Relaxed structures from a DFT study of C on O's site next to C on O's site in Al2O3 (R-3c)

They can include metastable forms, forms that only their symmetry keeps from distorting, and reference structures, such as a clean host or a free molecule. Many lattices were held, and may come from another functional. Learned potentials proposed many of the starting structures, and made any amorphous part.

A supercell with the defect (76 Al, 2 C and 112 O atoms, charge -2), relaxed in r2SCAN:
190
Lattice="4.7596 10.9917 -4.3321 7.1393 -9.6178 -4.3321 -11.8989 -1.374 -4.3321" pbc="T T T"
Al -0.003 -0.012 -11.058
Al -2.378 1.377 -10.593
Al 2.374 1.374 -10.583
Al -0.071 -2.757 -10.534
O -1.063 -4.179 -9.85
O -3.16 -5.41 -9.77
O -3.139 -2.844 -9.751
O -0.797 -1.206 -9.756
O -3.315 0.012 -9.755
O 4.03 1.272 -9.753
O -3.11 2.859 -9.763
O 1.652 2.87 -9.751
O 4.025 -1.257 -9.725
O 1.442 0.03 -9.737
O 6.217 0.002 -9.749
O -0.736 1.293 -9.746
O -0.928 4.13 -9.747
O -3.116 5.386 -9.745
C 1.438 -3.041 -9.44
Al 0.104 -5.434 -9.027
Al -4.757 -5.498 -8.895
Al -2.407 -1.364 -8.902
Al 2.318 -1.408 -8.863
Al 7.134 -1.372 -8.91
Al -4.766 2.763 -8.927
Al 0.001 2.769 -8.907
Al 4.756 2.775 -8.936
Al -2.391 6.858 -8.876
Al -4.756 -8.247 -8.416
Al -2.353 -4.13 -8.442
Al -4.768 0.005 -8.437
Al -0.004 0.03 -8.421
Al 4.745 -0.001 -8.419
Al 9.521 0.005 -8.431
Al -2.399 4.124 -8.415
Al 2.388 4.135 -8.445
Al -4.775 8.21 -8.382
Al 2.619 -4.069 -8.304
C 0.795 -3.999 -7.927
O -6.232 2.684 -7.666
O -6.451 5.563 -7.65
O -3.843 -9.622 -7.578
O -6.41 -8.35 -7.582
O -1.655 -8.365 -7.588
O -4.036 -6.766 -7.571
O 0.741 -6.79 -7.589
O 3.405 -5.551 -7.568
O -6.216 -5.492 -7.574
O -1.505 -5.509 -7.588
O -4.029 -4.234 -7.581
O -6.404 -2.638 -7.554
O -1.713 -2.589 -7.59
O 7.863 -2.632 -7.598
O -3.867 -1.354 -7.577
O 5.712 -1.353 -7.568
O 10.411 -1.369 -7.599
O -6.413 -0.119 -7.584
O -1.659 -0.091 -7.581
O 3.13 -0.073 -7.558
O 7.873 -0.096 -7.59
O -4.009 1.463 -7.597
O 0.733 1.523 -7.582
O 5.491 1.495 -7.593
O 10.246 1.496 -7.589
O -1.454 2.757 -7.579
O 3.304 2.76 -7.592
O 8.061 2.756 -7.593
O -4.031 3.989 -7.609
O 0.733 4.029 -7.59
O 5.49 4.02 -7.605
O -1.655 5.602 -7.58
O 3.107 5.614 -7.598
O 0.919 6.873 -7.581
O -6.429 8.126 -7.576
O -1.663 8.122 -7.572
O -4.04 9.717 -7.57
O 5.534 -4.24 -7.544
O 3.245 -2.557 -7.474
O 0.931 -1.202 -7.466
O -3.874 6.841 -7.514
Al 2.374 -6.858 -6.761
Al 9.493 -2.764 -6.769
Al 0.018 -2.674 -6.823
Al 7.137 1.388 -6.752
Al 4.758 5.506 -6.765
Al -7.143 -6.867 -6.738
Al -2.363 -6.864 -6.743
Al -4.752 -2.75 -6.737
Al 4.832 -2.73 -6.688
Al -7.142 1.37 -6.747
Al -2.354 1.369 -6.737
Al 2.386 1.385 -6.737
Al -0.006 5.503 -6.741
Al -2.389 9.608 -6.728
Al -4.887 5.431 -6.606
Al 0.021 -5.401 -6.422
Al 2.375 -9.615 -6.262
Al -4.757 -5.493 -6.255
Al -2.381 -1.376 -6.262
Al 7.149 -1.35 -6.257
Al -9.516 2.748 -6.255
Al -4.72 2.656 -6.314
Al 0.017 2.747 -6.267
Al 4.762 2.752 -6.278
Al 2.376 6.87 -6.276
Al 7.133 6.873 -6.264
Al 4.78 -5.503 -6.245
Al -7.143 -1.386 -6.238
Al 2.417 -1.355 -6.227
Al -2.423 6.846 -6.228
O -5.472 4.015 -5.559
O 1.66 -5.584 -5.46
O 6.211 5.487 -5.456
O 4.031 -9.728 -5.422
O 1.659 -8.128 -5.421
O 6.414 -8.141 -5.41
O 3.848 -6.875 -5.412
O -0.916 -6.846 -5.443
O -3.118 -5.599 -5.41
O 6.414 -5.621 -5.401
O -5.495 -4.018 -5.405
O -0.72 -3.993 -5.435
O 4.057 -4.012 -5.39
O -8.067 -2.759 -5.386
O -3.309 -2.749 -5.417
O 1.49 -2.693 -5.357
O 6.235 -2.732 -5.399
O -10.253 -1.493 -5.403
O -5.493 -1.5 -5.402
O -0.736 -1.47 -5.411
O 4.062 -1.462 -5.356
O -7.874 0.099 -5.411
O -3.104 0.095 -5.408
O 1.682 0.138 -5.374
O 6.408 0.124 -5.416
O -5.676 1.316 -5.445
O -10.437 1.364 -5.413
O -0.896 1.363 -5.419
O 3.852 1.39 -5.406
O -7.862 2.628 -5.436
O -3.072 2.591 -5.426
O 1.659 2.644 -5.422
O 6.416 2.641 -5.44
O -0.701 4.219 -5.414
O 4.018 4.231 -5.446
O -3.206 5.434 -5.365
O 1.455 5.499 -5.424
O -0.735 6.757 -5.415
O 4.015 6.755 -5.447
O 1.643 8.356 -5.428
O 6.405 8.35 -5.409
O 3.834 9.609 -5.415
Al 4.761 -8.244 -4.573
Al -2.36 -4.118 -4.597
Al 2.378 -4.108 -4.596
Al -9.518 -0.013 -4.563
Al -4.763 -0.015 -4.571
Al 0.018 -0.005 -4.571
Al 4.769 0.017 -4.552
Al -2.329 4.061 -4.57
Al 2.378 4.12 -4.58
Al 4.752 8.215 -4.55
Al 2.381 -6.858 -4.115
Al -4.769 -2.759 -4.089
Al 0.011 -2.745 -4.132
Al 4.756 -2.737 -4.064
Al -7.139 1.388 -4.101
Al -2.372 1.35 -4.093
Al 2.387 1.369 -4.083
Al 0.006 5.492 -4.094
Al 4.751 5.469 -4.121
O 3.11 -5.381 -3.26
O 0.924 -4.118 -3.264
O -1.65 -2.857 -3.266
O -4.027 1.255 -3.253
O -1.609 2.826 -3.254
O 3.104 2.848 -3.25
O 0.921 4.109 -3.256
O 3.088 5.361 -3.287
O 3.117 -2.857 -3.223
O -4.033 -1.27 -3.249
O 0.725 -1.261 -3.236
O -6.222 -0.009 -3.249
O -1.455 -0.006 -3.244
O 3.306 -0.001 -3.222
O 0.738 1.256 -3.238
Al -2.377 -1.383 -2.412
Al 2.372 -1.377 -2.384
Al 0.018 2.736 -2.4
Al 0.001 -0.012 -1.918
